Relaxed structures from a DFT study of these cases:
- an O vacancy with added N near the interface of amorphous Al2O3 on amorphous InGaZnO4
- an O vacancy near the interface of amorphous Al2O3 on amorphous InGaZnO4

They can include metastable forms and reference structures, such as a clean host or a free molecule. Learned potentials proposed many of the starting structures, and made any amorphous part.

A periodic cell (Al52Ga20In20NO157Zn20, charge -1), relaxed in r2SCAN:
270
Lattice="11 0 0 0 11 0 0 0 25.6374" pbc="T T T"
O 7.591 9.479 0.245
Ga 8.286 3.738 0.303
O 0.285 9.914 0.262
In 2.578 3.938 0.499
Zn 6.871 0.236 0.6
Zn 3.606 0.51 0.685
O 5.722 7.178 0.652
Ga 5.704 5.295 1.089
O 8.977 5.319 1.059
In 10.959 6.127 1.144
In 3.591 7.508 1.087
O 1.394 7.701 1.121
In 9.423 9.078 1.105
O 5.892 3.228 1.178
O 3.847 5.384 1.317
O 3.1 2.193 1.616
O 9.059 2.652 1.603
Zn 10.963 2.875 1.648
O 3.367 9.747 1.561
O 0.422 0.962 1.751
Zn 1.499 9.618 1.845
O 5.648 0.303 2.153
O 0.921 4.45 2.181
O 9.704 7.487 2.549
Ga 5.825 2.069 2.555
O 8.882 10.494 2.623
O 6.426 5.55 2.877
Zn 8.474 5.755 2.926
Ga 10.46 0.275 3.147
O 4.388 7.7 3.098
Ga 2.9 1.981 3.412
In 4.409 9.882 3.418
Zn 8.847 2.801 3.522
O 0.485 9.684 3.525
O 1.17 6.692 3.706
O 7.164 1.935 3.826
O 4.642 2.649 3.885
Zn 5.052 4.667 4.016
Ga 1.379 4.835 3.962
Ga 10.823 7.918 3.974
O 2.975 0.298 4.089
O 9.304 4.508 4.234
O 1.691 2.951 4.348
Zn 2.985 7.093 4.319
In 6.13 7.346 4.307
O 6.202 9.427 4.362
In 7.649 10.905 4.404
O 10.088 1.463 4.475
O 3.248 5.144 4.564
Zn 1.724 10.114 5.029
O 7.995 6.915 5.075
O 3.116 8.806 5.175
Ga 5.756 2.33 5.507
O 6.223 4.14 5.54
Zn 0.111 2.774 5.62
O 10.752 8.029 5.771
O 8.957 10.112 5.829
O 0.829 4.795 5.852
In 8.299 4.978 5.968
O 6.691 0.876 6.082
O 5.14 6.768 6.112
In 2.784 3.919 6.309
O 4.146 2.212 6.541
Zn 0.356 6.429 6.728
In 8.801 8.188 6.723
O 1.024 10.623 6.773
In 4.011 8.239 6.992
In 9.98 0.394 7.092
Zn 2.786 0.801 7.122
O 1.491 2.421 7.141
O 9.735 2.519 7.107
Zn 5.661 5.315 7.375
O 9.479 6.196 7.399
O 4.249 10.319 7.426
O 1.883 7.532 7.593
O 7.46 4.412 7.807
O 7.058 8.74 7.832
In 6.418 10.778 7.817
Ga 0.928 9.114 7.876
O 3.981 4.428 7.954
O 8.404 0.348 8.512
In 8.056 2.537 8.548
Ga 4.375 2.657 8.494
O 10.205 8.852 8.487
O 6.043 1.861 8.639
In 0.248 3.023 8.747
Zn 8.573 5.502 9.046
O 3.32 1.126 9.107
O 4.275 8.238 9.119
O 10.912 0.959 9.247
O 5.942 6.021 9.274
Ga 3.907 10.117 9.345
O 1.989 9.661 9.372
Zn 2.295 7.49 9.574
O 9.484 3.81 9.654
In 6.394 8.051 9.688
Zn 1.607 0.479 9.993
O 1.683 3.855 9.969
O 5.702 10.381 9.958
Ga 10.014 7.916 10.15
O 0.495 6.868 10.32
O 8.349 7.024 10.279
O 4.548 3.357 10.355
Ga 4.73 5.223 10.375
In 9.352 0.202 10.496
Zn 5.976 1.429 10.575
O 7.905 1.765 10.678
O 3.219 6.334 10.783
Ga 2.885 2.965 11.139
O 9.735 9.316 11.312
In 1.21 5.29 11.544
O 2.159 1.361 11.587
In 9.122 3.046 11.72
O 3.549 9.348 11.736
O 5.409 5.852 12.044
Ga 4.304 7.462 11.952
O 6.066 8.356 11.988
Zn 7.501 6.335 12.096
Zn 5.279 10.23 12.214
O 5.171 1.139 12.264
O 10.97 3.591 12.268
N 10.162 0.739 12.54
O 2.803 4.164 12.509
O 7.979 4.548 12.462
Ga 0.911 1.375 12.918
Ga 10.485 9.838 13.008
O 0.727 8.421 13.277
Ga 2.485 9.195 13.27
Zn 4.303 4.832 13.455
O 0.537 5.665 13.517
O 3.366 7.43 13.494
Ga 5.877 1.924 13.714
O 8.132 7.264 13.733
O 7.746 2.148 13.812
O 1.499 10.782 13.834
Ga 6.727 8.368 13.919
O 5.753 3.707 14.002
Al 7.608 3.994 14.103
Al 0.047 4.051 14.064
O 6.291 10.133 14.098
O 0.907 2.5 14.315
Al 0.66 7.088 14.47
O 9.486 9.95 14.556
In 9.285 1.071 14.784
O 9.386 3.914 14.773
O 3.139 9.308 15.095
O 7.252 5.356 15.23
O 4.043 5.692 15.319
Al 3.628 7.545 15.323
O 5.655 7.591 15.333
O 5.275 1.401 15.421
O 10.242 7.277 15.461
Al 8.611 6.532 15.554
O 1.937 6.825 15.625
Al 1.903 10.462 15.604
Al 6.182 10.902 15.7
O 3.015 3.415 15.818
O 0.632 4.316 15.963
Al 2.384 5.091 16.033
Al 5.668 5.729 15.972
Al 9.809 8.941 15.966
Al 1.354 2.548 16.057
O 7.814 0.335 16.239
O 2.165 1.012 16.296
O 8.162 8.215 16.29
O 0.438 9.675 16.339
O 10.473 1.956 16.441
Al 4.545 2.772 16.412
Al 9.758 3.69 16.613
O 5.53 9.739 16.835
O 5.617 4.122 16.881
Al 6.535 8.209 16.975
O 8.928 5.297 17.076
O 8.033 2.91 17.163
O 3.86 7.688 17.281
Al 7.276 4.485 17.5
O 6.503 6.412 17.476
Al 7.865 1.257 17.748
O 2.694 10.195 17.708
O 2.435 5.261 17.808
Al 4.146 9.324 17.834
O 4.222 1.929 17.921
O 1.489 2.63 18.032
Al 2.575 1.074 18.133
Al 0.933 9.623 18.061
Al 2.666 6.905 18.34
O 10.286 3.595 18.449
O 6.462 0.605 18.627
Al 10.841 1.86 18.617
O 1.325 7.993 18.565
O 10.159 9.156 18.586
Al 1.12 4.347 18.656
O 6.781 8.545 18.738
O 0.824 0.258 18.804
O 9.279 0.906 18.753
O 0.113 5.798 18.958
Al 9.427 5.106 19.193
Al 7.199 6.812 19.165
O 7.481 4.785 19.28
Al 10.655 7.498 19.297
O 8.928 6.881 19.388
Al 5.082 1.559 19.451
O 4.537 9.37 19.618
Al 9.453 10.385 19.647
Al 6.367 10.022 19.766
O 3.267 0.929 19.902
O 3.446 6.76 19.926
O 1.891 4.253 20.332
O 0.423 1.969 20.427
O 5.981 2.835 20.433
O 5.948 6.42 20.374
O 7.967 10.254 20.508
Al 0.967 0.248 20.696
Al 4.836 7.793 20.733
Al 6.167 4.649 20.754
O 2.042 9.781 20.84
O 5.529 0.392 20.854
O 9.76 4.723 20.929
Al 3.728 10.505 20.923
Al 2.946 5.498 21.047
O 0.081 7.534 21.027
O 10.423 10.44 21.08
Al 1.3 3.018 21.472
O 6.183 8.821 21.458
O 4.373 4.603 21.623
Al 6.589 1.688 21.795
Al 0.034 5.814 21.786
Al 1.65 8.202 21.772
O 3.602 8.248 22.006
O 1.806 6.298 22.133
Al 7.588 9.641 22.117
O 8.266 2.349 22.234
O 7.194 4.868 22.283
Al 8.875 4.201 22.376
O 1.003 0.517 22.518
O 2.695 2.486 22.508
O 0.427 3.986 22.63
O 3.848 10.936 22.736
Al 4.145 3.408 22.909
Al 10.608 10.277 22.86
O 6.971 0.121 22.984
O 9.054 9.099 22.976
O 5.619 2.45 23.1
O 9.784 5.96 23.083
Al 2.471 0.877 23.311
O 0.769 8.899 23.283
O 5.03 6.446 23.603
Al 4.144 7.911 23.631
Al 6.585 5.766 23.696
Al 5.336 10.823 23.696
Al 9.28 7.485 23.756
Al 8.711 1.731 23.855
O 10.004 0.538 24.184
O 9.315 3.543 24.194
O 7.583 7.176 24.186
Al 0.102 3.928 24.325
O 5.364 9.13 24.254
O 4.067 3.505 24.681
O 2.828 8.04 24.761
O 2.163 0.534 24.973
Al 5.72 2.67 24.995
Al 1.047 8.406 25.014
O 5.179 0.839 25.146
O 6.693 4.605 25.078
O 7.499 1.95 25.155
O 1.007 5.139 25.206
O 10.264 7.68 25.229
Al 6.569 8.226 25.204
O 0.578 2.572 25.349
Al 0.46 0.741 25.518

A periodic cell (Al52Ga20In20NO157Zn20, charge -1), relaxed in r2SCAN:
270
Lattice="11 0 0 0 11 0 0 0 25.6374" pbc="T T T"
O 7.584 9.493 0.239
O 0.275 9.916 0.241
Ga 8.278 3.748 0.296
In 2.564 3.941 0.498
Zn 6.864 0.25 0.605
O 5.707 7.185 0.648
Zn 3.606 0.517 0.68
O 8.964 5.331 1.046
Ga 5.685 5.297 1.093
In 3.573 7.514 1.088
O 1.381 7.708 1.118
In 9.414 9.089 1.102
O 5.869 3.232 1.179
In 10.95 6.131 1.15
O 3.829 5.391 1.31
O 3.358 9.749 1.545
O 3.078 2.198 1.607
O 9.044 2.657 1.588
Zn 10.949 2.867 1.643
O 0.405 0.955 1.731
Zn 1.49 9.638 1.829
O 5.614 0.317 2.131
O 0.903 4.442 2.177
O 9.688 7.496 2.536
Ga 5.806 2.076 2.562
O 8.857 10.493 2.625
O 6.398 5.558 2.876
Zn 8.447 5.777 2.906
Ga 10.435 0.284 3.132
O 4.361 7.708 3.098
Ga 2.88 1.991 3.404
In 4.402 9.892 3.403
Zn 8.819 2.817 3.506
O 0.469 9.693 3.504
O 1.143 6.686 3.692
O 7.144 1.935 3.826
O 4.618 2.653 3.885
Zn 5.017 4.675 4.02
Ga 1.341 4.824 3.964
Ga 10.812 7.929 3.956
O 2.965 0.299 4.056
O 9.258 4.53 4.211
Zn 2.952 7.099 4.322
In 6.102 7.362 4.292
O 10.056 1.492 4.427
O 1.666 2.938 4.354
O 6.194 9.446 4.353
In 7.646 10.931 4.437
O 3.21 5.148 4.562
O 7.969 6.938 5.046
Zn 1.715 10.135 4.997
O 3.095 8.811 5.176
Ga 5.708 2.333 5.528
O 6.18 4.141 5.534
Zn 0.077 2.714 5.641
O 0.776 4.778 5.834
O 10.736 8.048 5.751
In 8.242 4.994 5.934
O 8.934 10.14 5.868
O 6.665 0.895 6.111
O 5.133 6.764 6.102
In 2.739 3.919 6.305
O 4.096 2.211 6.545
Zn 0.315 6.421 6.684
In 8.752 8.2 6.693
O 1.022 10.65 6.74
In 4.022 8.243 6.984
Zn 2.749 0.804 7.125
O 9.705 2.457 7.134
In 9.95 0.322 7.241
O 1.452 2.434 7.16
Zn 5.613 5.311 7.396
O 9.44 6.219 7.356
O 4.231 10.322 7.422
O 1.876 7.494 7.545
O 7.427 4.42 7.779
Ga 0.95 9.091 7.759
O 3.926 4.43 7.949
O 7.015 8.74 7.855
In 6.377 10.787 7.85
O 10.209 8.915 8.362
In 8.006 2.539 8.529
Ga 4.297 2.666 8.525
O 8.33 0.348 8.602
O 5.982 1.896 8.649
In 0.212 3.016 8.768
Zn 8.544 5.512 8.99
O 3.252 1.115 9.107
O 4.244 8.238 9.114
O 10.851 0.957 9.288
O 5.885 5.998 9.295
O 1.95 9.635 9.309
Ga 3.86 10.117 9.335
Zn 2.249 7.478 9.535
O 9.439 3.845 9.624
In 6.338 8.027 9.716
Zn 1.552 0.418 9.998
O 1.605 3.867 10.015
Ga 10.028 7.98 9.998
O 5.62 10.428 9.989
O 8.372 7.067 10.165
O 0.44 6.871 10.277
O 4.429 3.359 10.379
Ga 4.662 5.226 10.415
In 9.303 0.272 10.612
Zn 5.915 1.456 10.578
O 7.847 1.855 10.694
O 3.115 6.333 10.777
Ga 2.773 2.953 11.204
O 9.709 9.32 11.182
O 1.996 1.355 11.583
In 1.159 5.324 11.575
In 9.026 3.194 11.679
O 3.449 9.347 11.746
Ga 4.216 7.46 11.966
O 5.955 8.385 11.966
O 5.263 5.856 12.073
Zn 8.073 6.617 12.081
Zn 5.121 10.309 12.229
O 5.126 1.25 12.29
O 10.873 3.614 12.295
O 8.076 4.811 12.486
O 2.711 4.148 12.585
N 10.055 0.522 12.675
Ga 0.823 1.168 12.986
Ga 9.976 9.489 13.096
O 8.441 8.032 13.303
Ga 2.371 9.176 13.285
Zn 4.258 4.846 13.449
O 0.58 8.44 13.392
O 3.23 7.415 13.492
O 0.453 5.678 13.564
Ga 5.926 2.071 13.679
O 7.793 2.3 13.688
Ga 6.736 8.477 13.784
O 1.709 10.822 13.891
O 6.257 10.231 14.025
O 5.844 3.872 14.05
Al 0.027 4.021 14.083
Al 7.697 4.155 14.091
O 0.81 2.418 14.319
Al 0.621 7.082 14.554
In 9.279 1.089 14.75
O 9.536 9.995 14.841
O 9.386 3.875 14.872
O 7.457 5.654 15.078
O 3.217 9.284 15.114
O 5.757 7.645 15.235
O 4.108 5.741 15.333
Al 3.627 7.546 15.307
O 5.28 1.484 15.354
Al 2.025 10.473 15.622
Al 6.145 10.96 15.631
O 1.95 6.809 15.662
O 10.266 7.262 15.655
O 3.045 3.435 15.774
Al 5.804 5.758 15.831
Al 1.374 2.536 16.039
O 0.667 4.292 15.972
Al 2.419 5.094 16.042
Al 8.703 6.53 16.029
O 7.748 0.443 16.183
Al 9.91 8.977 16.223
O 2.24 1.036 16.316
Al 4.579 2.812 16.376
O 8.222 8.231 16.431
O 0.609 9.642 16.365
O 10.505 1.925 16.524
Al 9.758 3.608 16.679
O 5.72 4.151 16.763
O 5.561 9.776 16.793
Al 6.541 8.241 16.935
O 8.917 5.208 17.218
O 8.043 2.889 17.276
O 3.93 7.698 17.288
O 6.584 6.41 17.418
Al 7.239 4.417 17.629
O 2.793 10.24 17.743
Al 7.861 1.215 17.755
O 2.479 5.254 17.82
Al 4.221 9.334 17.841
O 4.293 2.008 17.914
O 1.533 2.634 18.041
Al 2.646 1.123 18.132
Al 1.07 9.633 18.068
Al 2.725 6.906 18.334
O 10.17 9.132 18.437
O 10.318 3.571 18.494
O 6.467 0.576 18.644
Al 10.866 1.826 18.577
Al 1.14 4.34 18.645
O 1.382 7.998 18.594
O 9.294 0.849 18.727
O 6.727 8.54 18.724
O 0.853 0.24 18.811
O 0.114 5.798 18.889
Al 9.446 5.101 19.204
Al 7.194 6.832 19.164
O 7.46 4.803 19.348
O 8.937 6.896 19.349
Al 10.693 7.486 19.261
Al 5.114 1.573 19.455
O 4.55 9.384 19.64
Al 9.475 10.33 19.601
Al 6.374 10.018 19.785
O 3.333 0.963 19.883
O 3.462 6.762 19.938
O 1.873 4.273 20.339
O 0.43 1.953 20.42
O 5.992 2.853 20.436
O 5.95 6.44 20.382
O 7.998 10.192 20.484
Al 0.958 0.241 20.692
Al 4.836 7.808 20.749
Al 6.154 4.67 20.793
O 2.066 9.803 20.832
O 5.563 0.406 20.871
O 9.767 4.75 20.933
Al 3.746 10.535 20.916
O 0.1 7.529 20.993
O 10.442 10.377 21.042
Al 2.943 5.506 21.055
Al 1.285 3.022 21.465
O 6.185 8.833 21.473
O 4.368 4.604 21.628
Al 6.596 1.708 21.8
Al 0.043 5.826 21.8
Al 1.663 8.211 21.764
O 3.596 8.252 22.012
O 1.807 6.308 22.143
Al 7.6 9.646 22.117
O 8.27 2.364 22.227
O 7.195 4.883 22.302
Al 8.879 4.218 22.383
O 0.988 0.502 22.512
O 2.681 2.482 22.497
O 0.417 3.991 22.629
O 3.852 10.951 22.726
Al 10.604 10.262 22.847
Al 4.131 3.402 22.909
O 6.993 0.132 22.987
O 9.059 9.097 22.973
O 5.615 2.461 23.098
O 9.781 5.973 23.083
Al 2.46 0.872 23.302
O 0.766 8.889 23.268
O 5.025 6.454 23.593
Al 4.139 7.918 23.638
Al 6.578 5.777 23.712
Al 5.343 10.833 23.687
Al 8.698 1.73 23.85
Al 9.271 7.489 23.766
O 9.994 0.538 24.166
O 9.306 3.553 24.19
O 7.575 7.186 24.194
Al 0.094 3.929 24.326
O 5.358 9.141 24.251
O 4.053 3.506 24.676
O 2.818 8.042 24.758
O 2.157 0.534 24.963
Al 5.709 2.677 24.998
Al 1.038 8.405 25.009
O 5.174 0.847 25.134
O 7.489 1.961 25.149
O 6.678 4.611 25.084
O 0.995 5.142 25.205
O 10.257 7.683 25.229
Al 6.558 8.239 25.209
O 0.569 2.57 25.339
Al 0.452 0.74 25.503

A periodic cell (Al52Ga20In20NO157Zn20, charge +4, net moment 1 μB), relaxed in r2SCAN:
270
Lattice="11 0 0 0 11 0 0 0 25.6374" pbc="T T T"
Ga 8.257 3.738 0.088
O 7.574 9.475 0.215
O 0.283 9.921 0.222
In 2.598 3.988 0.475
O 5.7 7.189 0.603
Zn 3.509 0.584 0.703
Zn 6.866 0.169 0.763
In 9.419 9.121 1.027
O 5.813 3.248 1.149
O 9.004 5.227 1.121
Ga 5.693 5.315 1.051
In 3.609 7.558 1.064
O 1.435 7.75 1.137
In 0.023 6.175 1.225
O 3.846 5.412 1.342
Zn 0.084 2.912 1.598
O 9.124 3.031 1.611
O 3.327 9.864 1.62
O 0.268 0.997 1.687
O 3.003 2.244 1.662
Zn 1.454 9.671 1.825
O 0.931 4.492 2.226
O 5.766 0.322 2.407
O 8.722 10.66 2.414
O 9.618 7.546 2.504
Ga 5.788 2.168 2.564
O 6.399 5.607 2.828
Zn 8.413 5.879 2.961
Ga 10.303 0.318 3.075
O 4.305 7.759 3.075
Ga 2.823 2.09 3.468
O 0.348 9.763 3.464
In 4.231 9.946 3.516
Zn 8.876 2.945 3.557
O 7.193 2.134 3.749
O 1.002 6.753 3.676
O 4.587 2.747 3.875
Zn 4.933 4.781 3.893
Ga 1.311 4.92 4.004
Ga 10.69 8.016 3.956
In 7.322 10.983 4.113
O 2.88 0.437 4.215
O 9.363 4.637 4.248
Zn 2.831 7.178 4.193
In 6.013 7.402 4.266
O 10.107 1.533 4.449
O 1.647 3.067 4.45
O 3.179 5.266 4.576
O 5.963 9.473 4.561
O 7.918 6.982 4.937
Zn 1.546 10.238 4.998
O 2.892 8.876 5.081
O 8.746 10.123 5.409
Ga 5.667 2.533 5.486
O 6.127 4.333 5.465
Zn 0.15 3.036 5.723
O 10.627 8.2 5.758
O 6.628 1.063 5.95
O 0.829 4.995 5.928
In 8.241 5.09 5.905
O 5.049 6.893 6.097
In 9.768 0.592 6.404
In 2.78 4.173 6.416
In 8.631 8.308 6.53
O 4.113 2.442 6.598
Zn 0.234 6.614 6.737
O 0.824 10.839 6.715
In 3.838 8.349 6.862
O 9.755 2.66 7.038
Zn 2.689 1.022 7.053
O 4.117 10.462 7.243
O 1.506 2.674 7.299
Zn 5.619 5.439 7.272
O 9.327 6.377 7.368
O 1.711 7.755 7.584
In 6.304 10.852 7.568
O 7.375 4.444 7.695
O 7.035 8.88 7.754
Ga 0.809 9.373 7.87
O 8.411 0.451 8.053
O 3.999 4.6 8.115
In 8.004 2.556 8.306
Ga 4.374 2.742 8.547
O 10.118 9.107 8.62
O 6.031 1.901 8.652
In 0.156 3.081 8.855
Zn 8.342 5.623 8.951
O 4.175 8.35 8.974
O 3.297 1.21 9.088
Ga 3.844 10.262 9.133
O 6.025 6.157 9.196
O 1.95 9.826 9.336
Zn 2.275 7.702 9.53
O 10.944 1.143 9.58
O 9.25 3.837 9.61
In 6.289 8.214 9.589
O 5.649 10.378 9.749
In 9.356 10.894 9.845
Zn 1.656 0.59 10.122
Ga 10.011 7.942 10.123
Ga 4.708 5.317 10.163
O 8.333 7.139 10.221
O 1.425 3.889 10.321
O 4.491 3.462 10.378
O 0.543 7.011 10.38
Zn 6.034 1.18 10.502
O 7.992 1.354 10.572
O 3.244 6.442 10.683
Ga 2.882 3.088 11.233
O 9.81 9.432 11.291
In 8.55 3.062 11.457
In 1.443 5.584 11.637
O 2.39 1.389 11.719
O 5.476 5.901 11.907
Zn 7.491 6.411 11.936
Ga 4.294 7.498 11.936
O 3.396 9.313 11.865
O 5.937 8.479 11.963
O 5.253 1.187 12.239
O 10.465 2.423 12.194
Zn 5.005 10.298 12.399
O 8.263 4.726 12.499
O 2.841 4.282 12.617
N 10.501 1.272 12.668
Ga 9.818 8.893 13.049
Ga 1.492 1.168 13.243
O 8.314 7.775 13.218
Ga 2.315 8.966 13.342
Zn 4.469 4.901 13.384
O 3.291 7.215 13.437
O 0.555 8.13 13.35
O 0.331 5.41 13.459
O 7.883 2.141 13.638
Ga 5.992 1.973 13.683
Ga 6.707 8.444 13.803
O 5.974 3.79 13.922
O 1.55 10.583 13.999
Al 7.794 4.083 14.094
O 6.254 10.194 14.087
O 1.057 2.527 14.308
Al 0.08 3.977 14.405
Al 0.577 6.803 14.544
O 9.585 9.967 14.523
In 9.24 1.036 14.909
O 9.416 3.705 14.915
O 7.491 5.567 15.06
O 3.147 9.104 15.092
O 5.764 7.583 15.229
O 4.195 5.628 15.341
Al 3.668 7.405 15.304
O 5.366 1.45 15.379
O 1.968 6.615 15.557
O 10.19 7.142 15.553
Al 6.151 10.894 15.705
Al 2.018 10.285 15.78
O 3.101 3.333 15.854
Al 5.874 5.697 15.875
Al 9.88 8.915 15.969
Al 1.448 2.46 16.145
O 0.708 4.234 16.074
Al 2.542 4.993 16.092
Al 8.627 6.457 16.137
O 7.805 0.246 16.259
O 2.257 0.923 16.289
O 8.238 8.259 16.341
O 10.549 1.838 16.417
O 0.472 9.573 16.412
Al 4.627 2.72 16.459
Al 9.733 3.456 16.777
O 5.773 4.079 16.789
O 5.515 9.702 16.812
Al 6.577 8.234 16.956
O 8.919 5.054 17.218
O 8.055 2.708 17.27
O 3.941 7.575 17.282
O 6.733 6.402 17.365
Al 7.284 4.237 17.68
O 2.724 10.068 17.652
Al 7.885 1.057 17.846
O 4.29 1.865 17.944
O 2.535 5.167 17.853
Al 4.193 9.217 17.874
O 1.539 2.532 18.062
Al 2.636 0.972 18.175
Al 0.963 9.506 18.151
Al 2.766 6.809 18.395
O 10.305 3.424 18.534
O 1.391 7.86 18.562
O 6.463 0.463 18.68
Al 10.907 1.732 18.747
Al 1.19 4.261 18.683
O 6.802 8.491 18.728
O 10.226 9.034 18.658
O 0.911 0.172 18.841
O 9.349 0.742 18.766
O 0.119 5.664 18.902
Al 7.237 6.776 19.171
Al 9.464 4.981 19.281
O 8.966 6.769 19.337
Al 10.717 7.364 19.304
O 7.483 4.675 19.364
Al 5.087 1.429 19.506
O 4.571 9.275 19.643
Al 9.479 10.238 19.706
Al 6.388 9.919 19.844
O 3.361 0.763 19.902
O 3.494 6.691 19.992
O 5.975 6.355 20.34
O 5.956 2.766 20.43
O 1.919 4.204 20.36
O 0.48 1.881 20.49
O 7.995 10.165 20.558
Al 0.985 0.156 20.761
Al 6.15 4.59 20.786
Al 4.878 7.71 20.785
O 2.018 9.685 20.823
O 5.601 0.303 20.945
O 9.785 4.639 20.999
O 0.123 7.404 21.02
Al 3.727 10.32 21.014
Al 2.977 5.434 21.108
O 10.442 10.363 21.12
Al 1.328 2.978 21.512
O 6.236 8.737 21.478
O 4.408 4.528 21.654
Al 6.575 1.66 21.765
Al 1.648 8.128 21.786
Al 0.091 5.738 21.871
O 3.643 8.343 21.983
O 8.231 2.273 22.237
O 1.883 6.282 22.191
Al 7.62 9.566 22.174
O 7.184 4.806 22.292
Al 8.837 4.082 22.397
O 2.718 2.403 22.492
O 1.02 0.41 22.569
O 0.535 4.002 22.663
O 3.87 10.904 22.796
Al 4.156 3.314 22.914
Al 10.619 10.195 22.895
O 9.084 9.04 23.014
O 7.106 0.098 23.112
O 5.597 2.291 23.14
O 9.87 5.944 23.143
Al 2.479 0.831 23.336
O 0.765 8.807 23.287
O 5.054 6.504 23.483
Al 4.168 7.969 23.616
Al 6.582 5.777 23.656
Al 8.475 1.375 23.781
Al 9.324 7.438 23.793
Al 5.368 10.873 23.756
O 9.298 3.615 24.15
O 9.951 0.459 24.17
O 7.611 7.142 24.195
O 5.407 9.155 24.225
Al 0.069 3.986 24.327
O 4.07 3.469 24.673
O 2.862 8.081 24.761
O 2.127 0.568 24.996
Al 5.686 2.615 25.04
Al 1.07 8.392 25.02
O 6.67 4.634 25.061
O 7.51 1.951 25.197
Al 6.58 8.219 25.167
O 5.198 0.801 25.281
O 0.523 2.588 25.306
O 1.001 5.157 25.258
O 10.276 7.645 25.288
Al 0.392 0.761 25.457
